Relaxed structures from a DFT study of the (22-43)[1-100] symmetric tilt grain boundary in hcp Re

They can include metastable forms and reference structures, such as a clean host or a free molecule. Learned potentials proposed many of the starting structures, and made any amorphous part.

One form of the boundary (Re80), relaxed in r2SCAN:
80
Lattice="4.7775 0 0 2.3887 9.8364 0 0 0 25.2206" pbc="T T T"
Re 3.153 9.049 0.084
Re 1.599 1.949 0.547
Re 5.602 4.521 0.875
Re 6.359 7.05 1.084
Re 5.524 9.614 1.303
Re 4.012 2.587 1.78
Re 3.212 5.108 2.222
Re 3.947 7.681 2.316
Re 0.684 0.363 2.522
Re 1.537 3.292 3.11
Re 5.58 5.738 3.494
Re 6.293 8.33 3.512
Re 2.948 1.141 3.59
Re 3.046 6.493 4.695
Re 4.008 8.985 4.73
Re 0.407 1.649 4.756
Re 3.842 3.971 4.8
Re 2.795 1.649 6.026
Re 1.454 3.971 5.982
Re 5.435 6.493 6.087
Re 6.397 8.985 6.052
Re 0.559 1.141 7.192
Re 3.191 5.738 7.288
Re 3.904 8.33 7.27
Re 3.926 3.292 7.672
Re 3.073 0.363 8.26
Re 6.336 7.681 8.466
Re 5.601 5.108 8.56
Re 1.623 2.587 9.002
Re 3.135 9.614 9.479
Re 3.97 7.05 9.698
Re 3.213 4.521 9.907
Re 3.988 1.949 10.236
Re 5.542 9.049 10.698
Re 6.353 6.504 10.966
Re 5.591 3.925 11.15
Re 1.601 1.392 11.479
Re 3.176 8.445 11.913
Re 3.964 5.912 12.242
Re 3.202 3.333 12.427
Re 4.013 0.787 12.695
Re 5.567 7.888 13.157
Re 1.564 5.315 13.485
Re 0.808 2.786 13.695
Re 1.642 0.223 13.914
Re 3.155 7.25 14.391
Re 3.954 4.728 14.832
Re 3.219 2.155 14.926
Re 6.482 9.473 15.133
Re 5.629 6.544 15.72
Re 0.874 1.506 16.123
Re 1.587 4.098 16.105
Re 4.219 8.696 16.2
Re 3.158 0.852 17.341
Re 4.12 3.344 17.305
Re 3.324 5.865 17.411
Re 6.759 8.188 17.366
Re 5.712 5.865 18.592
Re 4.371 8.188 18.637
Re 0.77 0.852 18.662
Re 1.731 3.344 18.698
Re 6.607 8.696 19.803
Re 3.262 1.506 19.88
Re 3.975 4.098 19.898
Re 3.241 6.544 20.282
Re 4.093 9.473 20.87
Re 0.83 2.155 21.077
Re 1.565 4.728 21.17
Re 5.543 7.25 21.612
Re 4.031 0.223 22.089
Re 3.196 2.786 22.308
Re 3.953 5.315 22.518
Re 3.178 7.888 22.846
Re 1.624 0.787 23.308
Re 0.813 3.333 23.576
Re 1.575 5.912 23.761
Re 5.565 8.445 24.09
Re 3.99 1.392 24.523
Re 3.202 3.925 24.852
Re 3.964 6.504 25.037

One form of the boundary (Re80), relaxed in r2SCAN:
80
Lattice="4.7775 0 0 2.3887 9.8364 0 0 0 25.2113" pbc="T T T"
Re 3.165 8.757 0.211
Re 1.598 1.687 0.644
Re 5.59 4.235 0.984
Re 6.353 6.786 1.178
Re 5.535 9.357 1.441
Re 3.991 2.242 1.927
Re 3.21 4.814 2.238
Re 3.969 7.357 2.423
Re 0.734 0.056 2.648
Re 1.63 2.893 3.119
Re 5.598 5.374 3.617
Re 6.311 7.969 3.654
Re 3.064 0.644 3.901
Re 3.92 3.618 4.559
Re 3.135 6.076 4.811
Re 3.928 8.623 4.827
Re 0.536 1.43 4.881
Re 2.842 1.884 6.117
Re 1.411 4.036 6.117
Re 5.488 6.676 6.117
Re 6.416 9.113 6.117
Re 0.536 1.43 7.353
Re 3.135 6.076 7.423
Re 3.928 8.623 7.406
Re 3.92 3.618 7.675
Re 3.064 0.644 8.333
Re 5.598 5.374 8.617
Re 6.311 7.969 8.58
Re 1.63 2.893 9.114
Re 0.734 0.056 9.586
Re 3.969 7.357 9.811
Re 3.21 4.814 9.995
Re 3.991 2.242 10.307
Re 5.535 9.357 10.793
Re 6.353 6.786 11.056
Re 5.59 4.235 11.25
Re 1.598 1.687 11.589
Re 3.165 8.757 12.023
Re 3.957 6.231 12.338
Re 3.209 3.605 12.501
Re 4.001 1.08 12.817
Re 5.569 8.149 13.25
Re 1.576 5.602 13.59
Re 0.813 3.051 13.784
Re 1.631 0.48 14.047
Re 3.175 7.594 14.533
Re 3.956 5.023 14.844
Re 3.197 2.48 15.028
Re 6.432 9.78 15.253
Re 5.536 6.943 15.725
Re 1.568 4.463 16.223
Re 0.855 1.868 16.259
Re 4.102 9.192 16.507
Re 3.246 6.218 17.165
Re 3.238 1.213 17.433
Re 4.031 3.76 17.417
Re 6.63 8.407 17.486
Re 0.75 0.723 18.723
Re 1.679 3.161 18.723
Re 5.755 5.801 18.723
Re 4.325 7.952 18.723
Re 3.238 1.213 20.012
Re 4.031 3.76 20.029
Re 6.63 8.407 19.959
Re 3.246 6.218 20.28
Re 4.102 9.192 20.938
Re 0.855 1.868 21.186
Re 1.568 4.463 21.223
Re 5.536 6.943 21.72
Re 6.432 9.78 22.192
Re 3.197 2.48 22.417
Re 3.956 5.023 22.601
Re 3.175 7.594 22.913
Re 1.631 0.48 23.399
Re 0.813 3.051 23.661
Re 1.576 5.602 23.856
Re 5.569 8.149 24.195
Re 4.001 1.08 24.628
Re 3.209 3.605 24.944
Re 3.957 6.231 25.107

One form of the boundary (Re74), relaxed in r2SCAN:
74
Lattice="4.7775 0 0 2.3887 9.8364 0 0 0 23.4709" pbc="T T T"
Re 4.606 5.59 0.18
Re 3.814 8.138 0.644
Re 2.239 0.833 0.757
Re 1.377 3.466 1.019
Re 2.2 6.113 1.498
Re 6.185 8.691 1.944
Re 4.675 1.254 2.047
Re 3.776 4.066 2.237
Re 4.591 6.657 2.758
Re 2.32 1.994 3.059
Re 3.843 9.232 3.376
Re 1.376 4.653 3.489
Re 2.278 7.323 4.123
Re 4.735 2.644 4.201
Re 3.583 0.061 4.813
Re 3.583 5.091 4.813
Re 2.431 2.644 5.425
Re 4.888 7.323 5.503
Re 5.79 4.653 6.136
Re 3.323 9.232 6.249
Re 4.846 1.994 6.566
Re 2.575 6.657 6.868
Re 3.39 4.066 7.388
Re 2.491 1.254 7.578
Re 5.758 8.691 7.681
Re 4.966 6.113 8.127
Re 1.012 3.466 8.606
Re 4.927 0.833 8.868
Re 3.352 8.138 8.982
Re 2.56 5.59 9.445
Re 3.358 2.845 9.799
Re 2.571 0.33 10.09
Re 5.728 7.563 10.266
Re 4.945 4.918 10.68
Re 0.95 2.273 11.095
Re 2.571 9.506 11.271
Re 3.358 6.991 11.562
Re 2.56 4.247 11.915
Re 3.352 1.698 12.379
Re 4.927 9.003 12.493
Re 5.79 6.371 12.755
Re 4.966 3.723 13.233
Re 0.981 1.145 13.68
Re 2.491 8.583 13.783
Re 3.39 5.77 13.973
Re 2.575 3.18 14.493
Re 4.846 7.842 14.795
Re 3.323 0.604 15.112
Re 5.79 5.183 15.225
Re 4.888 2.514 15.858
Re 2.431 7.193 15.936
Re 3.583 4.746 16.548
Re 3.583 9.775 16.548
Re 2.278 2.514 17.238
Re 4.735 7.193 17.16
Re 1.376 5.183 17.872
Re 3.843 0.604 17.985
Re 2.32 7.842 18.301
Re 4.591 3.18 18.603
Re 3.776 5.77 19.124
Re 4.675 8.583 19.313
Re 1.408 1.145 19.416
Re 2.2 3.723 19.863
Re 6.154 6.371 20.342
Re 2.239 9.003 20.603
Re 3.814 1.698 20.717
Re 4.606 4.247 21.181
Re 3.809 6.991 21.535
Re 4.595 9.506 21.825
Re 1.439 2.273 22.001
Re 2.221 4.918 22.416
Re 6.216 7.563 22.83
Re 4.595 0.33 23.006
Re 3.809 2.845 23.297

One form of the boundary (Re76), relaxed in r2SCAN:
76
Lattice="4.7775 0 0 2.3887 9.8364 0 0 0 24.0209" pbc="T T T"
Re 0.81 0.952 0.197
Re 1.594 3.652 0.508
Re 5.572 6.184 0.757
Re 6.356 8.884 1.067
Re 3.199 1.614 1.455
Re 3.974 4.21 1.752
Re 3.157 6.783 1.966
Re 3.983 9.449 2.374
Re 0.829 2.2 2.732
Re 1.59 4.749 2.997
Re 5.519 7.312 3.161
Re 4.011 0.259 3.578
Re 3.227 2.764 4.12
Re 3.934 5.371 4.207
Re 3.073 7.909 4.409
Re 1.529 1.009 5.05
Re 5.544 3.472 5.328
Re 1.552 6.05 5.355
Re 5.326 8.685 5.402
Re 3.794 1.444 6.637
Re 3.109 4.077 6.637
Re 4.034 6.542 6.637
Re 2.848 9.139 6.637
Re 5.544 3.472 7.946
Re 1.552 6.05 7.92
Re 5.326 8.685 7.872
Re 1.529 1.009 8.225
Re 3.073 7.909 8.866
Re 3.934 5.371 9.068
Re 3.227 2.764 9.155
Re 4.011 0.259 9.697
Re 5.519 7.312 10.113
Re 1.59 4.749 10.278
Re 0.829 2.2 10.543
Re 3.983 9.449 10.9
Re 3.157 6.783 11.309
Re 3.974 4.21 11.523
Re 3.199 1.614 11.82
Re 6.356 8.884 12.208
Re 5.572 6.184 12.518
Re 1.594 3.652 12.767
Re 0.81 0.952 13.078
Re 3.967 8.222 13.466
Re 3.192 5.626 13.763
Re 4.01 3.054 13.976
Re 3.184 0.388 14.385
Re 6.338 7.636 14.742
Re 5.577 5.087 15.007
Re 1.648 2.525 15.172
Re 3.155 9.578 15.589
Re 3.939 7.072 16.13
Re 3.232 4.466 16.217
Re 4.093 1.927 16.419
Re 5.638 8.828 17.061
Re 1.622 6.364 17.339
Re 1.84 1.151 17.413
Re 5.614 3.786 17.365
Re 4.319 0.698 18.648
Re 3.132 3.294 18.648
Re 4.057 5.76 18.648
Re 3.372 8.392 18.648
Re 1.84 1.151 19.883
Re 5.614 3.786 19.93
Re 1.622 6.364 19.957
Re 5.638 8.828 20.235
Re 4.093 1.927 20.876
Re 3.232 4.466 21.079
Re 3.939 7.072 21.165
Re 3.155 9.578 21.707
Re 1.648 2.525 22.124
Re 5.577 5.087 22.289
Re 6.338 7.636 22.554
Re 3.184 0.388 22.911
Re 4.01 3.054 23.319
Re 3.192 5.626 23.533
Re 3.967 8.222 23.83

One form of the boundary (Re154), relaxed in r2SCAN:
154
Lattice="9.5549 0 0 2.3887 9.8364 0 0 0 24.4776" pbc="T T T"
Re 5.164 3.919 0.182
Re 9.96 3.918 0.159
Re 4.388 6.585 0.567
Re 9.164 6.597 0.573
Re 5.155 9.146 0.899
Re 9.955 9.11 0.935
Re 1.965 1.887 1.069
Re 6.758 1.888 1.095
Re 2.786 4.498 1.424
Re 7.579 4.453 1.395
Re 6.79 7.236 1.751
Re 2.046 7.154 1.883
Re 7.612 9.649 2.157
Re 2.811 9.668 2.157
Re 4.361 2.383 2.327
Re 9.108 2.405 2.332
Re 9.951 5.125 2.623
Re 5.116 5.068 2.652
Re 4.485 7.612 3.258
Re 9.223 7.628 3.289
Re 2.762 0.427 3.407
Re 7.615 0.413 3.435
Re 1.936 3.038 3.473
Re 6.718 2.954 3.603
Re 7.359 5.704 3.7
Re 2.768 5.704 3.986
Re 2.11 8.403 4.443
Re 6.742 8.356 4.491
Re 5.207 1.04 4.568
Re 0.416 1.226 4.582
Re 4.258 3.683 4.629
Re 8.976 3.897 4.603
Re 2.95 1.609 5.864
Re 7.634 1.771 5.864
Re 1.713 3.907 5.864
Re 6.508 4.363 5.864
Re 4.93 6.348 5.864
Re 10.658 6.418 5.864
Re 8.195 6.608 5.864
Re 4.392 8.981 5.864
Re 9.278 9.021 5.864
Re 0.416 1.226 7.147
Re 4.258 3.683 7.099
Re 8.976 3.897 7.125
Re 5.207 1.04 7.16
Re 6.742 8.356 7.237
Re 2.11 8.403 7.285
Re 2.768 5.704 7.742
Re 7.359 5.704 8.028
Re 6.718 2.954 8.125
Re 2.762 0.427 8.322
Re 7.615 0.413 8.293
Re 1.936 3.038 8.255
Re 9.223 7.628 8.439
Re 4.485 7.612 8.47
Re 5.116 5.068 9.076
Re 9.951 5.125 9.105
Re 4.361 2.383 9.401
Re 9.108 2.405 9.396
Re 7.612 9.649 9.571
Re 2.811 9.668 9.571
Re 2.046 7.154 9.845
Re 6.79 7.236 9.977
Re 2.786 4.498 10.304
Re 7.579 4.453 10.333
Re 6.758 1.888 10.633
Re 1.965 1.887 10.659
Re 5.155 9.146 10.829
Re 9.955 9.11 10.793
Re 4.388 6.585 11.161
Re 9.164 6.597 11.155
Re 5.164 3.919 11.547
Re 9.96 3.918 11.569
Re 4.388 1.259 11.839
Re 9.166 1.273 11.861
Re 2.778 8.564 12.105
Re 7.556 8.578 12.128
Re 1.984 5.918 12.397
Re 6.78 5.917 12.42
Re 2.78 3.24 12.811
Re 7.556 3.251 12.805
Re 6.789 0.69 13.138
Re 1.989 0.726 13.174
Re 5.186 7.948 13.333
Re 9.979 7.949 13.308
Re 4.364 5.383 13.634
Re 9.158 5.338 13.663
Re 5.154 2.601 13.99
Re 9.898 2.683 14.122
Re 4.332 0.188 14.395
Re 9.132 0.168 14.395
Re 2.836 7.431 14.571
Re 7.582 7.453 14.566
Re 1.993 4.712 14.861
Re 6.828 4.768 14.891
Re 2.721 2.208 15.528
Re 7.459 2.224 15.497
Re 9.181 9.41 15.645
Re 10.007 6.798 15.712
Re 4.328 9.424 15.674
Re 5.226 6.882 15.842
Re 4.585 4.132 15.939
Re 9.175 4.133 16.225
Re 9.833 1.434 16.682
Re 5.201 1.48 16.73
Re 2.968 5.939 16.842
Re 11.528 8.61 16.82
Re 6.737 8.797 16.807
Re 7.686 6.153 16.868
Re 2.666 0.815 18.103
Re 7.552 0.855 18.103
Re 3.749 3.229 18.103
Re 1.286 3.418 18.103
Re 7.014 3.488 18.103
Re 5.436 5.473 18.103
Re 10.23 5.93 18.103
Re 4.31 8.066 18.103
Re 8.994 8.227 18.103
Re 7.686 6.153 19.338
Re 2.968 5.939 19.364
Re 11.528 8.61 19.385
Re 6.737 8.797 19.399
Re 9.833 1.434 19.523
Re 5.201 1.48 19.476
Re 9.175 4.133 19.981
Re 4.585 4.132 20.266
Re 5.226 6.882 20.363
Re 10.007 6.798 20.493
Re 4.328 9.424 20.532
Re 9.181 9.41 20.56
Re 2.721 2.208 20.677
Re 7.459 2.224 20.709
Re 1.993 4.712 21.344
Re 6.828 4.768 21.314
Re 2.836 7.431 21.635
Re 7.582 7.453 21.639
Re 4.332 0.188 21.81
Re 9.132 0.168 21.81
Re 9.898 2.683 22.084
Re 5.154 2.601 22.216
Re 9.158 5.338 22.543
Re 4.364 5.383 22.572
Re 5.186 7.948 22.872
Re 9.979 7.949 22.898
Re 1.989 0.726 23.031
Re 6.789 0.69 23.068
Re 2.78 3.24 23.394
Re 7.556 3.251 23.4
Re 1.984 5.918 23.808
Re 6.78 5.917 23.785
Re 2.778 8.564 24.1
Re 7.556 8.578 24.077
Re 9.166 1.273 24.344
Re 4.388 1.259 24.367

One form of the boundary (Re78), relaxed in r2SCAN:
78
Lattice="4.7775 0 0 2.3887 9.8364 0 0 0 24.7281" pbc="T T T"
Re 3.762 6.569 0.326
Re 4.555 9.278 0.64
Re 1.378 2.016 1.001
Re 2.138 4.627 1.242
Re 6.155 7.191 1.558
Re 4.544 0 1.894
Re 3.767 2.645 2.229
Re 4.527 5.209 2.546
Re 3.767 7.82 2.786
Re 2.167 0.558 3.147
Re 1.374 3.268 3.461
Re 2.149 5.818 3.835
Re 6.131 8.343 4.024
Re 4.593 1.183 4.327
Re 3.773 3.836 4.753
Re 4.558 6.395 5.168
Re 3.696 8.806 5.303
Re 2.21 1.786 5.523
Re 1.384 4.38 6.01
Re 6.045 9.509 6.337
Re 2.123 6.934 6.625
Re 4.607 2.386 6.761
Re 3.696 5.041 7.388
Re 1.239 0.365 7.461
Re 2.389 2.821 8.076
Re 4.777 7.614 8.076
Re 3.538 0.365 8.69
Re 5.859 5.041 8.763
Re 4.948 2.386 9.39
Re 2.654 6.934 9.526
Re 3.51 9.509 9.814
Re 3.393 4.38 10.141
Re 2.567 1.786 10.629
Re 5.859 8.806 10.849
Re 4.996 6.395 10.983
Re 1.005 3.836 11.398
Re 4.962 1.183 11.824
Re 3.424 8.343 12.127
Re 2.629 5.818 12.316
Re 3.404 3.268 12.69
Re 2.611 0.558 13.004
Re 5.788 7.82 13.365
Re 5.028 5.209 13.606
Re 1.011 2.645 13.922
Re 0.233 0 14.258
Re 3.399 7.191 14.593
Re 2.639 4.627 14.91
Re 3.399 2.016 15.15
Re 5 9.278 15.512
Re 5.793 6.569 15.825
Re 5.017 4.018 16.199
Re 1.035 1.493 16.388
Re 2.574 8.653 16.691
Re 3.393 6 17.117
Re 2.608 3.441 17.532
Re 3.471 1.03 17.667
Re 4.956 8.05 17.887
Re 5.782 5.456 18.374
Re 1.121 0.327 18.701
Re 5.043 2.902 18.989
Re 2.56 7.451 19.125
Re 3.47 4.795 19.752
Re 5.927 9.471 19.825
Re 2.389 2.223 20.44
Re 4.777 7.015 20.44
Re 1.307 4.795 21.127
Re 3.628 9.471 21.054
Re 2.218 7.451 21.754
Re 4.512 2.902 21.89
Re 3.656 0.327 22.178
Re 3.773 5.456 22.505
Re 4.599 8.05 22.993
Re 1.307 1.03 23.213
Re 2.17 3.441 23.347
Re 6.161 6 23.762
Re 2.204 8.653 24.188
Re 3.742 1.493 24.492
Re 4.537 4.018 24.68

The cleaved cell (Re74), relaxed in r2SCAN:
74
Lattice="4.7775 0 0 2.3887 9.8364 0 0 0 36.4709" pbc="T T F"
Re 4.957 3.323 6.836
Re 2.386 7.683 7.383
Re 3.42 5.258 7.637
Re 2.687 2.664 7.741
Re 3.397 0.114 8.246
Re 4.991 7.279 8.399
Re 5.75 4.698 8.708
Re 5.009 2.058 8.998
Re 3.316 9.223 9.234
Re 2.564 6.7 9.765
Re 3.362 3.976 9.963
Re 2.54 1.442 10.276
Re 5.745 8.678 10.61
Re 4.947 6.082 10.925
Re 0.962 3.513 11.268
Re 4.957 0.876 11.544
Re 3.35 8.155 11.853
Re 2.572 5.469 12.206
Re 3.346 2.863 12.524
Re 2.577 0.302 12.787
Re 5.744 7.487 13.065
Re 4.955 4.883 13.461
Re 0.943 2.239 13.789
Re 2.559 9.55 14.023
Re 3.357 6.956 14.342
Re 2.554 4.247 14.689
Re 3.33 1.707 15.091
Re 4.926 8.969 15.215
Re 5.779 6.37 15.559
Re 4.964 3.648 15.974
Re 0.987 1.107 16.426
Re 2.488 8.53 16.503
Re 3.406 5.723 16.734
Re 2.575 3.145 17.254
Re 4.83 7.885 17.576
Re 3.327 0.58 17.838
Re 5.793 5.14 17.967
Re 4.897 2.476 18.614
Re 2.416 7.162 18.673
Re 3.582 4.699 19.298
Re 3.611 9.737 19.372
Re 4.716 7.129 19.908
Re 2.286 2.463 19.995
Re 1.371 5.125 20.607
Re 3.853 0.562 20.759
Re 2.303 7.804 21.038
Re 4.586 3.138 21.357
Re 3.774 5.732 21.866
Re 4.662 8.541 22.06
Re 1.41 1.114 22.192
Re 2.198 3.665 22.618
Re 6.159 6.319 23.061
Re 2.237 8.935 23.377
Re 3.818 1.652 23.497
Re 4.589 4.2 23.931
Re 3.815 6.953 24.262
Re 4.6 9.524 24.568
Re 1.427 2.285 24.762
Re 2.209 4.91 25.148
Re 6.213 7.538 25.529
Re 4.581 0.323 25.801
Re 3.819 2.86 26.088
Re 4.608 5.474 26.416
Re 3.819 8.063 26.777
Re 2.182 0.793 27.043
Re 1.414 3.415 27.274
Re 2.161 6.003 27.76
Re 6.285 8.674 28.029
Re 4.526 1.476 28.358
Re 3.833 4.119 28.6
Re 4.689 6.739 28.789
Re 3.793 9.451 29.111
Re 2.253 2.098 29.379
Re 1.246 4.469 29.635

The cleaved cell (Re74), relaxed in r2SCAN:
74
Lattice="4.7775 0 0 2.3887 9.8364 0 0 0 36.4709" pbc="T T F"
Re 3.608 5.113 6.788
Re 2.632 2.808 7.165
Re 4.849 7.254 7.696
Re 5.756 4.671 7.852
Re 4.985 2.106 8.103
Re 3.349 9.365 8.542
Re 2.627 6.652 8.667
Re 3.386 4.12 9.222
Re 2.606 1.393 9.337
Re 5.744 8.707 9.61
Re 4.971 6.083 10.002
Re 0.973 3.385 10.318
Re 4.965 0.875 10.652
Re 3.37 8.091 10.915
Re 2.552 5.537 11.298
Re 3.347 2.859 11.63
Re 2.569 0.328 11.899
Re 5.738 7.571 12.161
Re 4.959 4.881 12.535
Re 0.946 2.281 12.905
Re 2.565 9.509 13.092
Re 3.363 6.95 13.433
Re 2.568 4.223 13.765
Re 3.345 1.672 14.19
Re 4.924 8.981 14.329
Re 5.79 6.334 14.615
Re 4.967 3.697 15.069
Re 0.971 1.13 15.498
Re 2.497 8.561 15.619
Re 3.394 5.742 15.828
Re 2.573 3.148 16.331
Re 4.854 7.821 16.645
Re 3.314 0.579 16.938
Re 5.79 5.144 17.076
Re 4.88 2.481 17.7
Re 2.433 7.16 17.771
Re 3.576 4.713 18.39
Re 3.566 9.751 18.361
Re 4.732 7.169 19.008
Re 2.272 2.485 19.079
Re 1.363 5.147 19.711
Re 3.839 0.589 19.842
Re 2.315 7.858 20.119
Re 4.584 3.16 20.445
Re 3.756 5.75 20.954
Re 4.664 8.568 21.163
Re 1.406 1.142 21.277
Re 2.191 3.693 21.714
Re 6.149 6.369 22.143
Re 2.235 8.98 22.45
Re 3.817 1.693 22.59
Re 4.596 4.237 23.014
Re 3.8 6.937 23.355
Re 4.596 9.516 23.672
Re 1.445 2.271 23.899
Re 2.194 4.916 24.246
Re 6.201 7.553 24.606
Re 4.596 0.354 24.849
Re 3.807 2.913 25.157
Re 4.581 5.524 25.504
Re 3.822 8.147 25.853
Re 2.2 0.886 26.16
Re 1.397 3.476 26.43
Re 2.187 6.034 26.786
Re 6.224 8.65 27.075
Re 4.604 1.415 27.341
Re 3.84 4.01 27.743
Re 4.483 6.66 28.045
Re 3.899 9.307 28.401
Re 2.165 2.134 28.65
Re 1.305 4.761 28.807
Re 2.177 7.466 29.118
Re 3.785 0.15 29.421
Re 4.759 2.545 29.683
